Relaxed structures: amorphous In72Zn19Hf9 oxide

A learned potential made each cell by melting and quenching, and DFT then relaxed it at 0 K.

A cell of the glass, with its volume free (Hf4In30O61Zn8), relaxed in r2SCAN+rVV10:
103
Lattice="11.0365 0 0 0 11.0365 0 0 0 11.0365" pbc="T T T"
Zn 7.603 9.2 0.047
O 4.31 0.906 0.054
O 8.464 0.177 0.312
O 10.309 5.187 0.418
In 10.013 7.264 0.36
In 8.45 4.155 0.458
O 6.292 7.527 0.533
In 2.152 8.574 0.513
Hf 6.351 0.957 0.586
In 1.481 5.597 0.607
O 3.237 6.749 0.606
Zn 4.927 8.922 1.036
O 7.303 2.611 1.224
In 10.276 0.804 1.392
O 6.354 10.162 1.36
O 8.628 8.15 1.636
O 0.693 7.349 1.737
Zn 3.512 0.628 1.834
O 2.472 4.386 1.927
O 5.632 5.121 1.887
O 3.265 9.648 2.043
O 8.232 5.261 2.318
Hf 6.944 6.896 2.354
O 5.261 1.383 2.483
O 10.175 2.603 2.505
O 1.864 1.263 2.581
Zn 6.005 3.293 2.632
O 10.754 10.406 2.761
In 1.16 3.2 2.903
O 5.061 7.41 2.942
In 3.93 5.459 3.094
In 9.039 9.32 3.348
Hf 9.037 3.924 3.673
O 10.962 4.835 3.717
O 8.182 0.157 3.82
In 0.628 6.802 3.834
In 3.587 8.56 3.789
O 7.501 8.015 4.013
In 1.214 0.095 4.131
In 6.157 0.479 4.12
O 2.647 6.723 4.107
O 7.329 2.952 4.166
O 4.797 3.885 4.248
O 10.299 8.193 4.639
O 2.099 3.408 4.784
O 4.955 9.867 4.768
O 2.023 9.374 5.002
O 8.424 5.274 5.104
O 9.788 2.925 5.44
In 6.454 4.457 5.504
In 8.943 0.884 5.621
In 3.837 2.577 5.628
O 5.509 6.323 5.563
In 6.31 8.372 5.693
O 10.88 0.08 5.778
O 2.496 0.938 5.813
In 0.569 4.143 5.845
O 5.575 1.38 5.914
O 0.356 6.163 6.038
In 9.372 6.825 6.057
Zn 0.396 9.154 6.103
O 7.592 10.22 6.407
In 3.497 10.21 6.49
O 4.544 8.444 7.029
O 7.728 7.595 7.101
In 4.261 6.312 7.187
O 4.424 3.75 7.313
In 0.902 1.019 7.468
O 8.307 1.61 7.48
In 9.103 3.608 7.473
O 7.12 4.395 7.505
O 10.567 8.27 7.538
In 6.422 0.48 7.721
O 0.26 3.055 7.661
O 2.416 5.655 7.66
O 9.59 5.627 8.002
O 1.867 10.185 7.952
In 8.679 9.256 8.101
O 4.485 10.969 8.188
In 0.547 6.415 8.297
O 10.126 10.784 8.569
In 2.781 3.798 8.74
In 7.618 6.3 8.789
O 2.355 1.769 8.876
O 5.452 6.719 8.912
Zn 5.242 8.757 8.932
In 5.948 3.51 9.011
Zn 0.459 9.499 9.204
O 6.918 9.851 9.169
In 9.008 1.194 9.594
O 6.606 1.618 9.608
O 9.043 3.298 9.604
Hf 3.127 0.06 9.715
O 1.229 4.765 9.761
O 8.69 7.879 9.864
Zn 10.974 3.433 10.032
O 4.302 4.092 10.125
O 0.679 7.661 10.061
O 6.981 4.985 10.288
O 3.941 9.207 10.315
O 10.845 1.679 10.699
O 1.472 10.354 10.727
In 5.038 5.892 10.922

A cell of the glass, with its volume free (Hf3In30O59Zn8), relaxed in r2SCAN+rVV10:
100
Lattice="10.9452 0 0 0 10.9452 0 0 0 10.9452" pbc="T T T"
O 4.416 2.567 0.14
Zn 4.975 4.315 0.319
O 3.19 6.963 0.429
O 6.132 7.808 0.39
Zn 9.268 7.669 0.54
O 6.247 0.347 0.742
In 10.167 0.072 0.782
O 8.656 1.666 0.785
O 0.888 4.774 0.9
In 2.1 2.804 1.023
In 2.475 10.13 0.98
In 9.854 3.666 1.139
Hf 1.455 6.769 1.475
Zn 4.639 1.263 1.649
O 0.168 2.039 1.634
Zn 7.468 5.694 1.814
O 1.068 8.767 1.767
O 2.766 1.002 1.864
O 5.602 5.285 1.853
In 4.651 7.285 1.982
O 4.125 9.398 2.145
O 3.161 4 2.332
In 7.433 0.993 2.354
O 8.496 7.316 2.363
O 8.713 4.434 2.682
O 9.844 10.662 2.774
O 5.737 2.073 3.058
O 0.474 6.289 3.166
O 2.952 6.674 3.217
Zn 0.047 9.115 3.347
In 4.906 3.925 3.492
In 10.515 1.598 3.598
Zn 9.612 6.175 3.598
O 6.818 10.387 3.663
In 1.909 4.71 3.821
O 5.665 7.83 3.776
In 7.662 8.483 3.922
O 8.435 1.906 4.027
In 4.521 9.755 4.23
O 0.342 3.394 4.278
O 6.241 5.036 4.648
O 9.601 8.417 4.638
O 3.285 0.486 4.814
In 7.907 3.813 4.867
Zn 2.165 7.435 4.958
O 1.183 9.115 5.04
O 3.526 3.484 5.131
In 7.243 0.679 5.337
O 10.748 0.59 5.377
O 9.173 5.501 5.355
In 5.397 6.755 5.606
O 1.605 5.59 5.749
O 3.822 8.309 5.777
In 4.507 1.685 6.034
O 7.198 7.813 6.033
O 6.446 2.499 6.063
Hf 10.478 9.502 6.127
O 5.591 10.522 6.128
In 1.701 0.849 6.163
In 10.825 4.27 6.152
O 8.538 10.441 6.496
O 9.098 3.03 6.559
Zn 9.541 1.175 6.936
In 2.806 4.319 7.022
O 1.152 2.707 7.143
O 4.507 5.668 7.121
In 8.84 6.757 7.085
O 10.379 8.14 7.538
In 6.888 9.369 7.519
O 3.256 0.449 7.573
In 3.587 9.368 7.632
O 0.427 10.71 7.705
O 4.209 2.847 7.846
In 5.783 4.155 7.972
O 10.218 5.27 7.955
O 7.446 5.412 8.043
In 8.785 3.729 8.581
O 7.915 7.981 8.704
O 2.189 8.284 8.689
O 5.12 8.261 8.687
O 9.286 1.395 8.852
O 2.317 5.179 8.861
O 6.381 10.762 8.985
In 0.423 1.502 9.087
In 3.569 6.762 9.262
In 3.751 1.481 9.413
O 6.959 3.083 9.374
In 0.26 8.945 9.357
In 0.478 5.259 9.706
O 5.244 5.45 9.743
Hf 6.891 6.696 9.774
O 1.973 2.433 9.935
In 7.473 1.202 10.023
O 10.237 3.548 10.059
O 3.703 10.465 10.231
O 0.872 10.752 10.488
In 5.543 9.627 10.591
O 0.198 7.13 10.703
O 9.444 9.384 10.651
O 8.307 5.926 10.919

A cell of the glass, with its volume free (Hf4In30O61Zn8), relaxed in r2SCAN+rVV10:
103
Lattice="10.9376 0 0 0 10.9376 0 0 0 10.9376" pbc="T T T"
In 0.267 9.82 0.08
In 8.349 10.779 0.201
O 8.825 5.553 0.259
O 1.734 0.549 0.367
O 6.044 5.696 0.541
Zn 9.844 7.272 0.612
O 5.165 0.926 0.833
O 7.899 2.045 0.845
In 1.669 6.115 0.804
In 9.214 3.694 1.237
Zn 5.472 9.527 1.192
O 0.78 8.112 1.252
O 3.469 9.656 1.282
In 4.482 4.403 1.525
O 0.016 2.62 1.613
O 9.905 10.52 1.669
In 3.271 0.853 1.85
O 7.169 10.374 1.915
O 0.242 5.323 2.057
In 7.197 6.495 2.112
Hf 6.589 1.424 2.302
O 3.302 6.005 2.306
O 2.961 2.895 2.449
O 8.88 7.739 2.404
O 5.687 8.008 2.407
Zn 10.784 0.978 2.607
O 5.804 3.24 2.564
In 1.968 9.006 2.742
O 8.533 4.908 2.937
Zn 8.683 9.642 3.05
O 1.637 0.121 3.113
In 1.067 3.765 3.248
O 4.871 0.746 3.462
In 10.205 6.526 3.516
O 5.888 5.61 3.593
O 7.997 1.815 3.729
Hf 4.507 6.996 3.707
O 0.805 7.906 4.099
In 7.16 3.991 4.23
O 3.562 8.922 4.157
In 3.97 2.712 4.344
O 0.025 2.233 4.375
In 5.429 10.078 4.633
O 10.144 10.51 4.684
O 2.516 4.218 4.774
O 7.581 10.185 4.774
O 0.032 5.16 4.88
In 1.144 0.605 5.099
O 5.733 2.893 5.248
O 5.824 7.982 5.194
Hf 8.721 0.991 5.399
O 9.187 7.283 5.42
O 3.629 6.579 5.597
O 2.827 1.612 5.653
Zn 7.665 8.444 5.713
In 10.82 8.729 5.786
O 8.681 3.319 5.888
Hf 1.79 5.543 6.083
Zn 10.712 3.039 6.199
O 6.935 5.21 6.259
In 3.161 8.713 6.268
In 9.104 5.374 6.367
O 1.603 10.167 6.578
O 4.667 10.332 6.585
O 1.326 7.473 6.797
In 5.505 6.671 6.896
O 7.484 1.174 6.954
O 10.276 1.265 6.972
In 6.487 3.181 7.085
O 0.133 4.617 7.253
In 3.392 0.99 7.506
O 9.868 9.362 7.497
O 7.067 8.303 7.625
O 2.625 5.383 7.894
O 4.677 2.617 8.051
O 4.111 8.045 8.081
Zn 0.291 10.682 8.118
O 8.855 5.952 8.432
In 5.811 9.803 8.435
In 8.796 1.634 8.635
O 1.923 2.045 8.669
O 5.666 5.705 8.736
In 8.875 8.049 8.672
In 2.004 7.436 8.815
O 7.227 3.125 9.057
In 3.126 3.806 9.072
O 4.305 0.136 9.21
In 10.693 4.945 9.279
O 1.528 9.47 9.34
O 7.194 0.338 9.48
O 10.22 0.465 9.81
In 7.339 5.057 9.785
In 5.597 1.832 9.937
O 9.841 3.154 9.867
O 0.255 6.819 9.932
In 5.019 7.08 10.156
O 5.99 8.841 10.353
Zn 3.055 10.212 10.359
In 0.733 2.169 10.464
O 1.487 4.261 10.466
O 3.07 6.849 10.484
O 9.202 8.845 10.536
O 4.41 3.463 10.65

A cell of the glass, with its volume free (Hf4In30O61Zn8), relaxed in r2SCAN+rVV10:
103
Lattice="10.9901 0 0 0 10.9901 0 0 0 10.9901" pbc="T T T"
O 10.967 4.22 0.146
Hf 9.509 0.35 0.195
O 7.474 0.911 0.26
O 7.922 3.881 0.294
O 0.155 10.139 0.479
In 4.097 5.086 0.719
O 9.797 7.199 0.774
In 4.076 8.423 0.902
In 6.337 2.633 1.012
Zn 1.228 2.873 0.986
O 10.265 1.824 1.163
In 0.687 5.957 1.165
In 3.002 0.458 1.255
O 8.628 9.796 1.347
O 5.093 0.958 1.748
O 2.24 4.519 1.734
In 7.853 7.268 1.724
In 6.61 10.35 1.672
In 9.361 3.597 1.782
In 10.443 8.847 1.985
O 3.942 6.656 2.06
O 6.056 8.385 2.107
O 5.048 3.854 2.298
O 1.825 1.691 2.449
O 3.35 9.741 2.368
O 10.417 5.087 2.726
O 1.044 7.554 2.699
O 7.654 2.731 2.767
O 7.137 6.042 3.227
O 0.087 10.173 3.509
In 3.209 4.15 3.55
O 9.258 7.886 3.65
In 5.136 7.112 3.712
O 6.764 10.86 3.75
In 5.209 1.227 3.903
In 6.542 4.138 3.92
In 2.108 9.037 3.878
In 0.736 1.141 4.071
In 0.256 6.323 4.222
O 9.916 2.17 4.315
Zn 8.168 1.339 4.387
O 3.618 2.331 4.45
O 4.773 5.14 4.731
O 1.659 4.859 4.842
O 3.649 8.102 4.836
In 8.105 6.79 5.095
In 9.903 9.421 5.056
O 2.106 10.736 5.15
O 6.59 2.358 5.197
O 6.319 7.857 5.314
Zn 10.511 3.573 5.502
O 0.618 8.063 5.599
O 9.961 5.551 5.725
O 7.316 5 5.783
In 6.388 9.827 5.764
O 8.343 10.642 5.822
O 1.164 2.341 5.93
O 4.975 0.352 6.036
In 3.079 1.337 6.193
O 8.917 8.21 6.598
Zn 3.934 7.88 6.668
In 2.192 4.389 6.79
In 5.435 5.003 6.825
Zn 1.492 9.674 6.77
O 10.734 10.581 6.797
In 6.126 1.802 7.222
Zn 8.462 4.343 7.191
O 3.619 6.011 7.233
O 3.979 3.172 7.266
In 10.53 7.013 7.283
O 9.971 3.164 7.494
In 0.309 1.444 7.765
O 5.211 8.983 7.761
O 2.282 0.41 7.926
Hf 8.968 10.07 7.87
O 7.304 0.262 8.025
O 6.781 3.606 8.009
O 1.011 5.738 8.007
O 2.456 8.614 8.147
O 6.296 6.267 8.285
O 1.538 3.062 8.522
O 9.193 5.664 8.729
O 10.481 8.534 8.786
In 3.866 10.287 8.826
O 4.87 1.197 9.009
In 10.848 4.317 9.117
In 2.742 6.584 9.098
O 9.92 0.446 9.197
O 7.96 8.927 9.223
Hf 3.508 2.845 9.39
Hf 6.17 7.963 9.356
In 7.067 4.873 9.733
Zn 6.49 0.214 9.755
Zn 9.136 7.388 9.919
O 2.978 4.707 9.95
In 1.098 9.09 9.971
O 4.462 7.147 10.259
O 5.238 3.674 10.462
O 5.621 9.64 10.611
O 2.915 9.932 10.654
O 2.59 1.92 10.843
O 7.229 6.783 10.761
O 1.614 7.228 10.762

A cell of the glass, with its volume free (Hf4In30O61Zn8), relaxed in r2SCAN+rVV10:
103
Lattice="11.0606 0 0 0 11.0606 0 0 0 11.0606" pbc="T T T"
O 6.952 1.848 0.335
O 9.882 2.582 0.336
O 0.301 5.418 0.445
O 9.94 8.462 0.503
O 1.554 8.279 0.569
O 3.426 11.016 0.667
In 5.425 0.569 0.879
O 8.511 4.878 1.025
O 5.465 4.429 1.071
In 8.147 9.544 1.096
In 10.844 0.892 1.202
O 4.664 8.089 1.174
O 1.586 2.053 1.397
In 6.758 6.055 1.444
In 1.547 4.097 1.456
In 8.251 2.753 1.609
In 3.02 9.282 1.666
Hf 0.171 8.592 2.069
O 4.387 1.965 2.214
Zn 9.898 5.446 2.208
O 0.894 10.507 2.243
O 6.577 10.479 2.169
O 7.395 7.806 2.306
O 3.082 4.622 2.811
In 2.604 1.06 2.91
Hf 5.104 3.649 2.918
Zn 5.747 8.934 2.945
O 9.723 1.483 2.972
O 9.47 9.431 2.963
O 10.595 7.034 3.121
O 7.056 3.221 3.229
O 0.171 4.267 3.153
O 2.052 8.093 3.245
O 5.571 5.748 3.403
O 3.58 10.439 3.382
In 3.564 6.606 3.611
In 8.656 7.768 4.072
Zn 9.97 10.902 4.077
O 8.876 5.565 4.158
In 10.574 2.715 4.443
O 4.632 8.277 4.391
O 1.556 2.005 4.634
Zn 7.887 4.041 4.765
In 0.001 5.912 4.841
O 4.544 3.415 4.853
In 2.601 9.47 4.943
In 2.492 3.831 5.012
O 2.148 5.908 5.106
Zn 6.399 6.106 5.129
O 0.571 10.381 5.176
O 7.229 7.792 5.524
O 8.808 10.525 5.607
O 8.777 2.572 5.678
O 0.061 4.122 5.988
O 10.414 7.452 6.096
O 3.158 11.047 6.296
In 5.36 8.378 6.419
In 7.636 0.89 6.492
O 7.21 4.774 6.516
O 4.891 6.132 6.495
In 10.303 9.486 6.64
O 3.074 8.3 6.693
In 1.283 0.809 6.773
In 5.235 3.885 6.787
O 3.112 4.07 7.062
In 2.892 6.267 7.136
O 6.096 10.291 7.072
O 5.924 1.927 7.236
In 9.581 3.745 7.409
O 10.49 1.541 7.499
In 4.418 0.365 7.897
Zn 10.503 6.918 8.031
O 0.704 10.229 7.962
O 1.27 5.683 8.327
O 6.212 7.828 8.339
Zn 2.27 9.141 8.296
O 2.507 1.661 8.374
O 9.308 8.867 8.433
In 7.12 5.913 8.47
O 8.073 0.61 8.585
In 1.757 3.646 8.591
O 9.197 5.618 8.62
In 7.425 9.638 8.647
O 5.748 4.239 8.862
O 8.447 3.113 9.102
O 0.749 8.016 9.052
O 3.961 9.524 9.138
O 10.899 3.4 9.189
In 6.589 2.256 9.359
Hf 9.817 1.538 9.462
O 3.586 6.642 9.741
O 4.802 1.245 9.83
In 10.749 9.591 9.92
Hf 5.066 8.18 10.202
O 0.593 0.605 10.263
In 1.531 6.626 10.318
Zn 9.761 4.522 10.427
In 4.533 4.879 10.398
In 2.607 1.38 10.487
O 6.275 6.457 10.481
O 2.727 3.746 10.553
O 6.614 9.498 10.573
O 9.323 10.989 10.937

A cell of the glass, with its volume free (Hf3In30O59Zn8), relaxed in r2SCAN+rVV10:
100
Lattice="10.9962 0 0 0 10.9962 0 0 0 10.9962" pbc="T T T"
O 10.988 9.31 0
In 2.393 4.555 0.235
O 9.05 7.193 0.278
O 8.263 10.196 0.367
O 6.727 5.715 0.451
In 1.715 10.375 0.697
In 7.459 1.161 0.772
In 10.761 2.499 0.795
O 3.373 2.827 1.019
In 10.338 5.707 0.992
O 4.849 7.925 0.951
O 6.007 2.797 1.181
Zn 2.8 7.626 1.316
In 5.381 9.856 1.264
In 9.527 8.884 1.44
Zn 4.864 6.003 1.462
O 3.718 0.226 1.611
O 0.798 0.97 1.669
O 0.795 4.207 1.727
O 9.057 2.006 1.902
O 2.845 5.834 2.028
Zn 7.253 5.635 2.256
O 2.066 9.064 2.322
O 6.361 0.369 2.414
Hf 4.715 2.019 2.494
O 8.941 4.91 2.589
O 10.532 7.268 2.614
O 9.966 9.879 3.223
O 5.659 5.893 3.302
O 4.936 9.222 3.434
In 10.986 0.839 3.53
Hf 1.984 4.486 3.459
Zn 3.221 10.359 3.496
In 8.36 3.028 3.589
O 3.69 3.388 3.559
O 6.301 2.952 3.827
In 0.818 8.516 3.905
O 0.9 2.857 4.128
In 9.757 5.983 4.226
Zn 6.158 10.589 4.229
O 4.478 0.752 4.288
O 0.83 5.792 4.541
In 4.498 7.528 4.491
O 1.506 10.694 4.462
O 9.406 1.572 4.673
Zn 8.914 9.177 4.707
Hf 5.148 4.298 4.79
O 3.513 5.611 4.842
O 2.493 8.152 5.234
O 9.212 4.225 5.268
O 8.671 7.328 5.321
O 7.53 10.246 5.551
O 10.707 8.93 5.703
In 10.937 3.047 5.956
O 6.438 5.216 5.99
In 4.079 1.167 6.229
O 5.532 8.028 6.232
O 4.3 3.22 6.333
In 2.055 6.331 6.282
In 8.608 0.898 6.474
In 1.034 10.354 6.505
O 10.725 1.047 6.918
O 1.377 4.306 6.943
O 7.282 2.416 6.979
In 8.035 4.39 7.12
In 9.78 7.663 7.145
O 2.319 0.898 7.196
O 5.287 0.005 7.421
In 5.492 6.359 7.475
In 6.623 9.356 7.493
O 9.918 3.397 7.821
O 3.506 5.942 7.834
O 0.674 6.888 7.798
In 3.22 3.865 8.005
O 9.168 5.92 8.222
O 7.979 0.036 8.288
O 0.2 9.638 8.351
O 8.441 8.511 8.495
In 6.317 1.373 8.609
In 0.95 1.425 8.736
O 6.68 5.084 8.731
In 0.093 4.938 8.769
O 5.915 7.829 9
O 4.656 2.728 9.161
Zn 9.124 2.734 9.405
O 1.689 3.391 9.477
In 0.995 8.049 9.55
In 9.456 10.21 9.57
In 7.72 6.769 9.737
O 2.226 0.399 9.994
O 10.288 1.241 10.016
O 7.413 2.45 10.038
Zn 4.349 7.434 10.051
In 5.924 4.04 10.444
O 0.908 6.087 10.493
O 2.731 8.477 10.511
O 5.678 0.246 10.56
In 3.885 1.375 10.614
O 10.005 4.087 10.597
O 4.183 5.424 10.576
